Relaxed crystal structures

AuGeTe (P3m1), relaxed in r2SCAN+rVV10:
{"group": "P3m1", "cell": {"a": 3.962, "c": 4.941}, "sites": [["Au", "1a", 0, 0, 0], ["Ge", "1b", "1/3", "2/3", 0.273], ["Te", "1c", "2/3", "1/3", 0.6476]]}
